Relaxed crystal structures

AgGeAs (C2), relaxed in r2SCAN+rVV10:
{"group": "C2", "cell": {"a": 7.168, "b": 6.371, "c": 6.455, "beta": 119.41}, "sites": [["Ag", "4c", 0.2423, 0, 0.2443], ["Ge", "4c", 0.1956, 0.3716, 0.0867], ["As", "4c", 0.1939, 0.1288, 0.5898]]}
